Relaxed structures from a DFT study of acetic acid adsorbed on a free monolayer of MoS2, with one top S in 16 missing

They can include metastable forms and reference structures, such as a clean host or a free molecule. Learned potentials proposed many of the starting structures, and made any amorphous part.

A slab (C2H4Mo16O2S31), relaxed in r2SCAN+rVV10 with the first atom held:
55
Lattice="12.6927 0 0 -6.3464 10.9922 0 0 0 24" pbc="T T F"
S 1.587 0.916 5.052
S 6.332 9.178 4.994
S 4.747 0.936 5.102
S 7.913 0.936 5.101
S 11.075 0.917 5.051
S -0.015 3.68 5.079
S 3.167 3.676 5.092
S 6.33 3.677 5.102
S 9.495 3.677 5.091
S -1.604 6.432 5.079
S 1.573 6.431 5.079
S 4.767 6.424 5.057
S 7.894 6.426 5.053
S -3.197 9.201 5.052
S -0.016 9.188 5.091
S 3.164 9.199 5.052
Mo -0.014 1.818 6.608
Mo 3.152 1.839 6.646
Mo 9.509 1.839 6.644
Mo -1.607 4.596 6.635
Mo 1.576 4.595 6.636
Mo 4.751 4.604 6.647
Mo 7.911 4.608 6.644
Mo -3.217 7.362 6.609
Mo -0.016 7.351 6.636
Mo 3.183 7.362 6.611
Mo 6.333 7.407 6.568
Mo -4.826 10.065 6.568
Mo -1.615 10.094 6.645
Mo 1.582 10.095 6.644
Mo 4.796 10.064 6.564
Mo 6.331 1.849 6.662
S 1.525 0.859 8.163
S 4.732 0.926 8.21
S 7.929 0.927 8.209
S 11.137 0.859 8.16
S -0.016 3.658 8.175
S 3.153 3.682 8.2
S 6.332 3.693 8.21
S 9.508 3.684 8.198
S -1.623 6.442 8.175
S 1.589 6.441 8.176
S 4.786 6.505 8.162
S 7.876 6.507 8.162
S -3.277 9.176 8.162
S -0.017 9.174 8.199
S 3.244 9.177 8.16
O 6.444 9.158 9.856
H 5.028 7.518 10.569
C 5.684 9.261 10.791
O 4.887 8.252 11.191
H -0.13 0.252 11.337
H 4.48 10.869 11.463
C 5.491 10.488 11.622
H 5.582 10.245 12.681

A slab (C2H4Mo16O2S31), relaxed in r2SCAN+rVV10 with the first atom held:
55
Lattice="12.6927 0 0 -6.3464 10.9922 0 0 0 24" pbc="T T F"
S 1.587 0.916 5.052
S 6.333 9.178 5.005
S 4.75 0.936 5.101
S 7.914 0.936 5.101
S 11.078 0.916 5.052
S -0.014 3.682 5.078
S 3.169 3.679 5.091
S 6.332 3.679 5.103
S 9.495 3.68 5.091
S -1.604 6.433 5.079
S 1.575 6.433 5.078
S 4.769 6.426 5.055
S 7.895 6.426 5.056
S -3.194 9.201 5.055
S -0.015 9.19 5.091
S 3.167 9.2 5.054
Mo -0.014 1.82 6.608
Mo 3.153 1.84 6.642
Mo 9.512 1.841 6.641
Mo -1.606 4.597 6.635
Mo 1.577 4.597 6.634
Mo 4.752 4.609 6.646
Mo 7.912 4.609 6.648
Mo -3.215 7.363 6.611
Mo -0.014 7.354 6.634
Mo 3.186 7.362 6.61
Mo 6.332 7.402 6.574
Mo -4.821 10.067 6.572
Mo -1.611 10.095 6.647
Mo 1.584 10.094 6.645
Mo 4.793 10.066 6.571
Mo 6.332 1.851 6.662
S 1.527 0.865 8.163
S 4.731 0.928 8.207
S 7.935 0.927 8.203
S 11.137 0.864 8.162
S -0.014 3.661 8.174
S 3.155 3.684 8.198
S 6.331 3.696 8.211
S 9.509 3.683 8.199
S -1.619 6.443 8.175
S 1.591 6.443 8.175
S 4.784 6.506 8.166
S 7.88 6.506 8.166
S -3.271 9.175 8.166
S -0.014 9.174 8.201
S 3.243 9.175 8.165
H 4.849 2.867 10.926
O 6.38 0.173 11.051
H 8.115 1.642 11.068
C 6.282 1.345 11.315
O 7.349 2.177 11.326
H 4.185 1.378 11.651
C 5.02 2.071 11.655
H 5.116 2.546 12.632

A slab (C2H4Mo16O2S31), relaxed in r2SCAN+rVV10 with the first atom held:
55
Lattice="12.6927 0 0 -6.3464 10.9922 0 0 0 24" pbc="T T F"
S 1.587 0.916 5.052
S 7.895 6.425 5.049
S 6.332 9.179 4.993
S 4.747 0.936 5.101
S 7.913 0.936 5.101
S 11.076 0.916 5.051
S -0.015 3.679 5.078
S 3.166 3.676 5.091
S 6.33 3.677 5.1
S 9.496 3.676 5.089
S -1.603 6.431 5.077
S 1.573 6.431 5.078
S 4.766 6.425 5.051
S -3.196 9.201 5.051
S -0.016 9.189 5.091
S 3.164 9.2 5.055
Mo -0.015 1.817 6.608
Mo 3.151 1.839 6.645
Mo 9.51 1.839 6.643
Mo -1.606 4.595 6.633
Mo 1.576 4.595 6.635
Mo 4.751 4.607 6.643
Mo 7.911 4.607 6.641
Mo -3.215 7.363 6.606
Mo -0.015 7.351 6.635
Mo 3.184 7.36 6.609
Mo 6.331 7.405 6.563
Mo -4.826 10.065 6.567
Mo -1.615 10.094 6.645
Mo 1.58 10.097 6.645
Mo 4.798 10.065 6.566
Mo 6.33 1.85 6.66
S 1.525 0.858 8.162
S 4.732 0.927 8.209
S 7.928 0.929 8.208
S 11.137 0.859 8.161
S -0.016 3.658 8.174
S 3.154 3.683 8.198
S 6.331 3.696 8.207
S 9.508 3.684 8.196
S -1.623 6.442 8.173
S 1.59 6.44 8.175
S 4.787 6.505 8.159
S 7.877 6.507 8.157
S -3.277 9.175 8.162
S -0.018 9.174 8.198
S 3.243 9.178 8.159
O 6.367 9.22 9.891
H 4.21 8.97 10.596
C 6.015 8.494 10.793
O 4.731 8.408 11.193
H 6.662 6.548 11.311
H 7.942 7.783 11.334
C 6.903 7.581 11.574
H 6.72 7.693 12.643

A slab (Mo16S31), relaxed in r2SCAN+rVV10 with the first atom held:
47
Lattice="12.6927 0 0 -6.3464 10.9922 0 0 0 20" pbc="T T F"
S 1.587 0.916 5.052
S 6.331 9.178 5.001
S 4.748 0.936 5.1
S 7.914 0.936 5.099
S 11.075 0.916 5.051
S -0.015 3.679 5.075
S 3.168 3.676 5.089
S 6.331 3.677 5.099
S 9.494 3.676 5.089
S -1.604 6.431 5.075
S 1.574 6.431 5.075
S 4.768 6.425 5.051
S 7.895 6.425 5.051
S -3.196 9.2 5.051
S -0.015 9.189 5.089
S 3.165 9.2 5.051
Mo -0.015 1.818 6.606
Mo 3.153 1.839 6.644
Mo 9.509 1.839 6.643
Mo -1.606 4.595 6.631
Mo 1.576 4.595 6.632
Mo 4.751 4.607 6.643
Mo 7.911 4.607 6.643
Mo -3.215 7.361 6.605
Mo -0.015 7.351 6.631
Mo 3.185 7.361 6.605
Mo 6.331 7.401 6.568
Mo -4.823 10.066 6.568
Mo -1.614 10.095 6.643
Mo 1.583 10.095 6.643
Mo 4.793 10.066 6.568
Mo 6.331 1.849 6.659
S 1.525 0.862 8.161
S 4.734 0.927 8.208
S 7.928 0.927 8.207
S 11.137 0.862 8.161
S -0.015 3.66 8.171
S 3.154 3.684 8.196
S 6.331 3.694 8.207
S 9.508 3.684 8.196
S -1.621 6.441 8.171
S 1.591 6.441 8.171
S 4.783 6.505 8.161
S 7.879 6.505 8.161
S -3.273 9.173 8.161
S -0.015 9.173 8.196
S 3.243 9.173 8.161
